Relaxed surfaces of SrNiSi (P213)

Miller indices refer to the conventional cell with roughly a = 6.3 Å. A slab's termination, or an adsorbate's site, needn't be the most stable one. Unless it was free, the lattice is the bulk crystal's, which may come from another functional.

A (210) slab with H added as an adsorbate (1 H, 16 Ni, 16 Si and 16 Sr atoms), relaxed in r2SCAN with the first 24 atoms held:
49
Lattice="6.2867 0 0 0 14.0575 0 0 0 26.1226" pbc="T T F"
Ni 0.626 10.326 6.916
Ni 1.914 7.616 6.953
Sr 2.409 12.783 7.164
Sr 0.852 2.377 7.343
Si 0.955 5.659 7.252
Si 2.523 9.583 7.613
Si 5.511 11.826 7.724
Sr 3.941 4.593 7.784
Sr 5.331 8.144 7.811
Si 4.102 1.347 8.036
Ni 5.736 13.915 8.355
Ni 4.01 10.579 8.839
Ni 0.499 4.914 9.271
Ni 2.511 1.666 9.568
Si 0.958 0.089 9.997
Sr 2.249 7.246 9.982
Sr 0.919 10.846 10.208
Si 2.143 3.762 10.287
Si 5.296 6.052 10.49
Sr 4.04 13.074 10.671
Sr 5.378 2.557 10.799
Si 4.146 9.742 10.905
Ni 5.712 8.16 11.161
Ni 3.717 4.824 11.51
Ni 0.577 13.455 12.117
Ni 2.569 10.131 12.457
Si 1.018 8.522 12.706
Sr 2.242 1.665 12.817
Sr 0.903 5.201 12.953
Si 2.157 12.233 13.161
Si 5.287 0.442 13.348
Sr 4.05 7.411 13.387
Si 4.114 4.134 13.639
Sr 5.386 11.011 13.621
Ni 5.664 2.545 14.051
Ni 3.671 13.334 14.406
Ni 0.926 7.692 14.78
Ni 2.615 4.397 15.281
Si 0.989 2.887 15.567
Sr 2.087 10.159 15.82
Sr 0.823 13.72 15.807
Si 5.642 8.621 15.911
Si 2.456 6.489 15.953
Sr 4.014 1.827 16.254
Si 4.208 12.495 16.365
Sr 5.588 5.49 16.478
Ni 3.756 8.086 16.783
Ni 4.805 10.421 16.815
H 3.786 9.469 17.699

A (210) slab with H added as an adsorbate (1 H, 16 Ni, 16 Si and 16 Sr atoms), relaxed in r2SCAN with the first 24 atoms held:
49
Lattice="6.2867 0 0 0 14.0575 0 0 0 26.1226" pbc="T T F"
Ni 0.626 10.326 6.916
Ni 1.914 7.616 6.953
Sr 2.409 12.783 7.164
Sr 0.852 2.377 7.343
Si 0.955 5.659 7.252
Si 2.523 9.583 7.613
Si 5.511 11.826 7.724
Sr 3.941 4.593 7.784
Sr 5.331 8.144 7.811
Si 4.102 1.347 8.036
Ni 5.736 13.915 8.355
Ni 4.01 10.579 8.839
Ni 0.499 4.914 9.271
Ni 2.511 1.666 9.568
Si 0.958 0.089 9.997
Sr 2.249 7.246 9.982
Sr 0.919 10.846 10.208
Si 2.143 3.762 10.287
Si 5.296 6.052 10.49
Sr 4.04 13.074 10.671
Sr 5.378 2.557 10.799
Si 4.146 9.742 10.905
Ni 5.712 8.16 11.161
Ni 3.717 4.824 11.51
Ni 0.6 13.444 12.112
Ni 2.574 10.087 12.47
Si 0.982 8.533 12.74
Sr 2.23 1.66 12.827
Sr 0.877 5.216 12.954
Si 2.175 12.196 13.134
Si 5.321 0.455 13.34
Sr 4.045 7.436 13.427
Si 4.084 4.131 13.625
Sr 5.438 11.02 13.617
Ni 5.651 2.564 14.051
Ni 3.665 13.375 14.316
Ni 0.689 7.773 14.823
Ni 2.57 4.37 15.258
Si 0.955 2.876 15.58
Si 2.216 6.466 15.82
Sr 2.255 10.043 15.925
Sr 0.842 13.605 15.859
Si 5.483 8.822 16.111
Sr 4.005 1.827 16.26
Si 4.115 12.595 16.288
Sr 5.502 5.492 16.448
Ni 5.541 10.983 16.646
Ni 3.715 7.729 16.807
H 0.632 11.416 17.188

A (210) slab with H added as an adsorbate (1 H, 16 Ni, 16 Si and 16 Sr atoms), relaxed in r2SCAN with the first 24 atoms held:
49
Lattice="6.2867 0 0 0 14.0575 0 0 0 26.1226" pbc="T T F"
Ni 0.626 10.326 6.916
Ni 1.914 7.616 6.953
Sr 2.409 12.783 7.164
Sr 0.852 2.377 7.343
Si 0.955 5.659 7.252
Si 2.523 9.583 7.613
Si 5.511 11.826 7.724
Sr 3.941 4.593 7.784
Sr 5.331 8.144 7.811
Si 4.102 1.347 8.036
Ni 5.736 13.915 8.355
Ni 4.01 10.579 8.839
Ni 0.499 4.914 9.271
Ni 2.511 1.666 9.568
Si 0.958 0.089 9.997
Sr 2.249 7.246 9.982
Sr 0.919 10.846 10.208
Si 2.143 3.762 10.287
Si 5.296 6.052 10.49
Sr 4.04 13.074 10.671
Sr 5.378 2.557 10.799
Si 4.146 9.742 10.905
Ni 5.712 8.16 11.161
Ni 3.717 4.824 11.51
Ni 0.587 13.444 12.12
Ni 2.575 10.094 12.467
Si 0.984 8.541 12.733
Sr 2.228 1.66 12.817
Sr 0.879 5.218 12.964
Si 2.164 12.192 13.136
Si 5.287 0.451 13.333
Sr 4.063 7.427 13.405
Si 4.095 4.129 13.625
Sr 5.417 11.02 13.655
Ni 5.646 2.552 14.045
Ni 3.635 13.372 14.334
Ni 0.738 7.752 14.798
Ni 2.58 4.403 15.248
Si 0.963 2.908 15.554
Si 2.308 6.52 15.814
Sr 0.808 13.656 15.834
Si 5.494 8.756 16.036
Sr 2.247 9.994 15.984
Sr 3.991 1.873 16.271
Si 4.068 12.669 16.357
Sr 5.592 5.519 16.597
Ni 5.259 10.853 16.65
Ni 3.843 7.652 16.917
H 4.325 7.08 18.251

A (210) slab with N added as an adsorbate (1 N, 16 Ni, 16 Si and 16 Sr atoms), relaxed in r2SCAN with the first 24 atoms held:
49
Lattice="6.2867 0 0 0 14.0575 0 0 0 26.1226" pbc="T T F"
Ni 0.626 10.326 6.916
Ni 1.914 7.616 6.953
Sr 2.409 12.783 7.164
Sr 0.852 2.377 7.343
Si 0.955 5.659 7.252
Si 2.523 9.583 7.613
Si 5.511 11.826 7.724
Sr 3.941 4.593 7.784
Sr 5.331 8.144 7.811
Si 4.102 1.347 8.036
Ni 5.736 13.915 8.355
Ni 4.01 10.579 8.839
Ni 0.499 4.914 9.271
Ni 2.511 1.666 9.568
Si 0.958 0.089 9.997
Sr 2.249 7.246 9.982
Sr 0.919 10.846 10.208
Si 2.143 3.762 10.287
Si 5.296 6.052 10.49
Sr 4.04 13.074 10.671
Sr 5.378 2.557 10.799
Si 4.146 9.742 10.905
Ni 5.712 8.16 11.161
Ni 3.717 4.824 11.51
Ni 0.587 13.437 12.113
Ni 2.563 10.089 12.458
Si 0.999 8.51 12.746
Sr 2.241 1.678 12.789
Sr 0.883 5.201 12.948
Si 2.152 12.185 13.154
Si 5.309 0.459 13.311
Sr 4.043 7.433 13.421
Si 4.121 4.12 13.605
Sr 5.388 10.976 13.687
Ni 5.677 2.549 14.033
Ni 3.671 13.351 14.324
Ni 0.988 7.693 14.841
Ni 2.597 4.243 15.237
Si 0.951 2.822 15.606
Sr 0.882 13.75 15.724
Si 2.369 6.284 15.869
Si 5.644 8.363 16.046
Sr 1.84 10.356 16.021
Sr 4.038 1.799 16.214
N 5.887 11.788 16.341
Si 4.297 12.502 16.283
Sr 5.512 5.321 16.454
Ni 3.6 7.978 16.479
Ni 4.889 10.263 16.616

A (210) slab with N added as an adsorbate (1 N, 16 Ni, 16 Si and 16 Sr atoms), relaxed in r2SCAN with the first 24 atoms held:
49
Lattice="6.2867 0 0 0 14.0575 0 0 0 26.1226" pbc="T T F"
Ni 0.626 10.326 6.916
Ni 1.914 7.616 6.953
Sr 2.409 12.783 7.164
Sr 0.852 2.377 7.343
Si 0.955 5.659 7.252
Si 2.523 9.583 7.613
Si 5.511 11.826 7.724
Sr 3.941 4.593 7.784
Sr 5.331 8.144 7.811
Si 4.102 1.347 8.036
Ni 5.736 13.915 8.355
Ni 4.01 10.579 8.839
Ni 0.499 4.914 9.271
Ni 2.511 1.666 9.568
Si 0.958 0.089 9.997
Sr 2.249 7.246 9.982
Sr 0.919 10.846 10.208
Si 2.143 3.762 10.287
Si 5.296 6.052 10.49
Sr 4.04 13.074 10.671
Sr 5.378 2.557 10.799
Si 4.146 9.742 10.905
Ni 5.712 8.16 11.161
Ni 3.717 4.824 11.51
Ni 0.586 13.44 12.103
Ni 2.585 10.129 12.468
Si 1.017 8.543 12.702
Sr 2.243 1.643 12.834
Sr 0.875 5.191 12.936
Si 2.171 12.233 13.146
Si 5.275 0.401 13.313
Sr 4.07 7.43 13.411
Si 4.076 4.118 13.634
Sr 5.418 11.053 13.655
Ni 5.587 2.493 14.046
Ni 3.62 13.381 14.44
Ni 0.905 7.676 14.747
Ni 2.557 4.39 15.255
Si 0.895 2.921 15.526
Sr 2.243 10.165 15.798
Sr 0.774 13.746 15.839
Si 2.39 6.475 15.905
Si 5.727 8.682 15.987
N 3.204 13.64 16.271
Sr 3.902 1.955 16.358
Sr 5.584 5.533 16.47
Ni 3.821 7.954 16.694
Ni 5.234 10.651 16.69
Si 4.247 12.483 16.886

A (210) slab (16 Ni, 16 Si and 16 Sr atoms), relaxed in r2SCAN with the first 24 atoms held:
48
Lattice="6.2867 0 0 0 14.0575 0 0 0 26.1226" pbc="T T F"
Ni 0.626 10.326 6.916
Ni 1.914 7.616 6.953
Sr 2.409 12.783 7.164
Sr 0.852 2.377 7.343
Si 0.955 5.659 7.252
Si 2.523 9.583 7.613
Si 5.511 11.826 7.724
Sr 3.941 4.593 7.784
Sr 5.331 8.144 7.811
Si 4.102 1.347 8.036
Ni 5.736 13.915 8.355
Ni 4.01 10.579 8.839
Ni 0.499 4.914 9.271
Ni 2.511 1.666 9.568
Si 0.958 0.089 9.997
Sr 2.249 7.246 9.982
Sr 0.919 10.846 10.208
Si 2.143 3.762 10.287
Si 5.296 6.052 10.49
Sr 4.04 13.074 10.671
Sr 5.378 2.557 10.799
Si 4.146 9.742 10.905
Ni 5.712 8.16 11.161
Ni 3.717 4.824 11.51
Ni 0.574 13.453 12.115
Ni 2.569 10.11 12.461
Si 1.002 8.532 12.718
Sr 2.233 1.663 12.823
Sr 0.895 5.202 12.954
Si 2.15 12.218 13.132
Si 5.286 0.459 13.337
Sr 4.061 7.426 13.414
Si 4.103 4.13 13.626
Sr 5.395 11.023 13.641
Ni 5.655 2.554 14.054
Ni 3.644 13.36 14.343
Ni 0.856 7.696 14.788
Ni 2.592 4.354 15.266
Si 0.962 2.866 15.585
Sr 2.186 10.121 15.817
Sr 0.797 13.676 15.833
Si 2.362 6.442 15.891
Si 5.649 8.692 16.015
Sr 3.996 1.833 16.279
Si 4.089 12.616 16.362
Sr 5.549 5.486 16.455
Ni 3.761 7.928 16.724
Ni 5.058 10.665 16.677
